Relaxed point defects in Sb8Se3S9 (P-1)

Each is one defect in a periodic cell, named by the atoms that it adds and removes. Nearby atoms may have rearranged, and its site needn't be the most stable one. Unless it was free, the lattice is the bulk crystal's, which may come from another functional.

One interstitial Na atom (NaS36Sb32Se12, charge +1), loosely relaxed in r2SCAN+rVV10:
81
Lattice="3.897 -0.0726 11.6005 7.7452 11.2952 0.0063 -7.7472 11.2939 0.0051" pbc="T T T"
Sb 2.943 7.528 0.108
Sb -4.806 7.619 0.339
Sb -0.968 7.615 0.366
Sb -1.001 18.888 0.355
S -4.841 12.714 0.541
S 2.895 12.801 0.488
Se -1.023 12.866 0.597
Se 6.844 12.872 0.576
S 1.086 6.423 1.416
S 0.957 17.667 1.424
S -2.895 6.342 1.482
S 4.742 6.385 1.478
Sb 4.82 11.098 1.625
Sb -6.733 10.887 1.735
Sb -2.984 10.945 1.704
Sb 0.97 11.019 1.668
S 2.925 9.376 2.017
S -4.85 9.141 2.373
Se -0.942 9.151 2.509
Se 6.709 9.16 2.485
Se 0.954 3.188 3.373
Se 1.008 14.675 3.367
S -2.868 14.504 3.467
S 4.852 14.731 3.47
Na 2.908 7.497 3.662
Sb 2.975 4.661 4.084
Sb 2.967 16.474 4.082
Sb -0.965 5.239 4.17
Sb -0.925 16.539 4.159
S -0.902 11.871 4.435
S 2.922 11.875 4.446
S 6.737 11.88 4.443
S -4.829 11.817 4.498
S 0.929 18.192 5.227
S -2.846 6.945 5.27
S 0.876 6.932 5.336
S 4.956 7.01 5.34
Sb 0.993 13.122 5.542
Sb 4.846 13.212 5.493
Sb 0.934 1.666 5.642
Sb -2.836 13.043 5.581
Sb 6.721 9.141 6.149
Sb 2.915 20.644 6.106
Sb -0.929 9.141 6.172
Sb 2.898 9.392 6.253
S 2.926 4.07 6.439
S -0.987 15.45 6.357
S 6.78 15.45 6.38
S 2.919 15.522 6.362
S -2.892 10.502 7.229
S 8.722 10.537 7.235
S 4.854 10.531 7.279
S 0.95 10.561 7.299
Sb 4.861 5.911 7.536
Sb 0.954 17.201 7.512
Sb 4.84 17.201 7.526
Sb 0.918 5.921 7.572
S -0.972 7.685 8.217
S 6.8 7.688 8.185
Se 2.883 7.747 8.328
Se 2.878 19.046 8.259
Se -2.801 13.53 9.094
Se 4.855 13.547 9.082
S 0.947 13.518 9.217
S 8.752 13.509 9.219
Sb 2.895 11.725 9.817
Sb 6.857 11.717 9.837
Sb 10.634 11.705 9.804
Sb -0.889 11.684 9.875
S 6.81 5.042 10.137
S 2.935 4.972 10.237
S 2.883 16.276 10.238
S 6.814 16.301 10.177
Se -2.897 9.791 10.942
Se 4.812 9.9 10.882
S 8.795 10.033 10.962
S 1.011 9.868 11.067
Sb 4.886 3.73 11.267
Sb 0.958 14.962 11.268
Sb 8.721 14.99 11.29
Sb 4.867 15.052 11.281

One interstitial Na atom (NaS36Sb32Se12, charge -1), loosely relaxed in r2SCAN+rVV10:
81
Lattice="3.897 -0.0726 11.6005 7.7452 11.2952 0.0063 -7.7472 11.2939 0.0051" pbc="T T T"
S -4.891 13.12 0.108
Sb -1.024 7.371 0.226
Sb -4.852 7.614 0.194
Sb -0.986 18.801 0.204
Sb 2.884 7.435 0.275
S 2.841 12.597 0.608
Se 6.852 12.744 0.696
Se -1.171 12.752 0.657
S -2.903 6.209 1.415
S 0.888 17.563 1.353
S 1.014 6.314 1.484
S 4.755 6.344 1.464
Sb -2.956 10.419 1.707
Sb 0.999 10.889 1.702
Sb 4.73 10.918 1.709
Sb 0.969 21.934 1.706
S 2.851 9.17 2.293
S -4.897 8.812 2.414
Se -0.973 8.93 2.542
Se 6.75 9.028 2.501
Na -4.252 13.133 2.623
Se 1.113 3.382 3.387
Se 1.043 14.738 3.36
S 4.873 14.833 3.493
S -2.78 14.982 3.577
Sb 3.093 5.253 4.076
Sb -0.897 16.607 4.115
Sb 2.939 16.576 4.135
Sb -0.969 5.266 4.18
S 3.064 11.934 4.332
S -5.185 11.523 4.437
S -0.806 11.932 4.37
S 6.751 11.987 4.427
S -2.79 7.031 5.286
S 4.92 7.033 5.301
S 0.95 7.118 5.333
S 1.035 18.338 5.316
Sb 1.003 1.742 5.531
Sb 1.117 13.028 5.485
Sb 4.907 13.288 5.5
Sb -0.802 8.993 6.109
Sb 3.025 9.292 6.097
Sb 2.809 20.665 6.062
Sb 6.798 9.248 6.221
Sb -2.347 12.762 6.158
S 2.933 4.366 6.404
S 6.825 15.506 6.385
S -0.888 15.599 6.386
S 2.949 15.627 6.4
S 1.08 10.556 7.119
S -2.948 10.526 7.191
S 8.696 10.548 7.332
S 4.883 10.568 7.255
Sb 4.937 5.903 7.516
Sb 1.095 5.941 7.557
Sb 1.004 17.282 7.553
Sb 4.878 17.317 7.581
S 6.822 7.745 8.211
S -0.944 7.787 8.245
Se 2.959 7.815 8.293
Se 2.96 19.138 8.326
Sb -0.955 12.192 8.812
S 1.041 13.756 8.939
Se 4.636 2.467 9.002
Se 4.821 13.431 9.161
S 8.696 13.376 9.31
Sb 6.802 11.617 9.892
Sb 10.545 11.645 9.919
Sb 2.891 11.682 9.877
S 6.753 16.167 10.113
S 3.027 16.31 10.146
S 2.686 4.999 10.157
S 6.74 5.019 10.228
Se -2.826 9.594 10.908
Se 4.733 9.815 10.898
S 8.763 9.913 11.017
S 0.909 9.509 11.059
Sb 0.857 14.842 11.22
Sb 8.668 15.059 11.333
Sb 4.989 3.529 11.413
Sb 4.804 15.124 11.353

One interstitial Na atom (NaS36Sb32Se12, atomic moments summing to 0.5 μB), relaxed in r2SCAN+rVV10:
81
Lattice="3.897 -0.0726 11.6005 7.7452 11.2952 0.0063 -7.7472 11.2939 0.0051" pbc="T T T"
Sb -0.998 7.36 0.214
Sb -4.864 7.51 0.201
Sb 2.902 7.541 0.31
S -5.004 12.868 0.261
Sb -1.015 18.818 0.259
S 2.833 12.593 0.587
Se -1.042 12.736 0.652
Se 6.773 12.741 0.668
S 0.933 17.579 1.333
S -2.941 6.21 1.384
S 0.979 6.299 1.412
S 4.805 6.302 1.441
Sb -2.959 10.501 1.699
Sb -6.8 10.749 1.713
Sb 0.98 10.89 1.689
Sb 4.724 10.896 1.721
S -4.883 8.894 2.33
S 2.875 9.103 2.337
Se -1.013 8.925 2.465
Se 6.76 9.038 2.489
Na -4.121 13.221 2.64
Se 1.153 3.397 3.333
Se 1.012 14.762 3.345
S 4.85 14.824 3.463
S -2.703 15.005 3.703
Sb 3.093 5.266 4.131
Sb 2.968 16.521 4.103
Sb -0.932 5.327 4.176
Sb -0.859 16.708 4.155
S -0.848 11.927 4.29
S -5.147 11.564 4.415
S 2.979 11.945 4.357
S 6.742 12.001 4.404
S -2.784 7.022 5.257
S 0.959 7.04 5.289
S 4.918 7.06 5.312
S 1.074 18.434 5.337
Sb 0.991 1.804 5.481
Sb 1.021 13.101 5.481
Sb 4.878 13.302 5.472
Sb -2.523 12.848 5.889
Sb -0.835 9.116 6.106
Sb 2.98 9.372 6.098
Sb 2.849 20.653 6.079
Sb 6.8 9.275 6.205
S 6.823 15.503 6.348
S 2.944 4.351 6.43
S 2.923 15.619 6.392
S -0.836 15.706 6.422
S -2.813 10.62 7.133
S 1.025 10.602 7.15
S 4.863 10.608 7.234
S 8.718 10.557 7.304
Sb 1.085 5.921 7.512
Sb 1.022 17.312 7.538
Sb 4.953 6.001 7.555
Sb 4.91 17.362 7.562
S -0.932 7.8 8.195
S 6.812 7.793 8.223
Se 2.921 7.834 8.275
Se 3.032 19.182 8.345
Se -2.978 13.495 9.016
Se 4.843 13.424 9.131
S 0.983 13.464 9.135
S 8.667 13.38 9.278
Sb -0.967 11.732 9.659
Sb 2.85 11.611 9.873
Sb 6.777 11.605 9.871
Sb 10.52 11.585 9.899
S 6.755 16.205 10.126
S 2.796 4.907 10.174
S 6.782 4.958 10.161
S 2.914 16.215 10.162
Se -2.878 9.713 10.887
Se 4.786 9.742 10.924
S 0.918 9.754 10.977
S 8.733 9.848 11.047
Sb 0.941 14.926 11.195
Sb 4.895 3.571 11.273
Sb 4.816 14.99 11.297
Sb 8.662 14.975 11.291
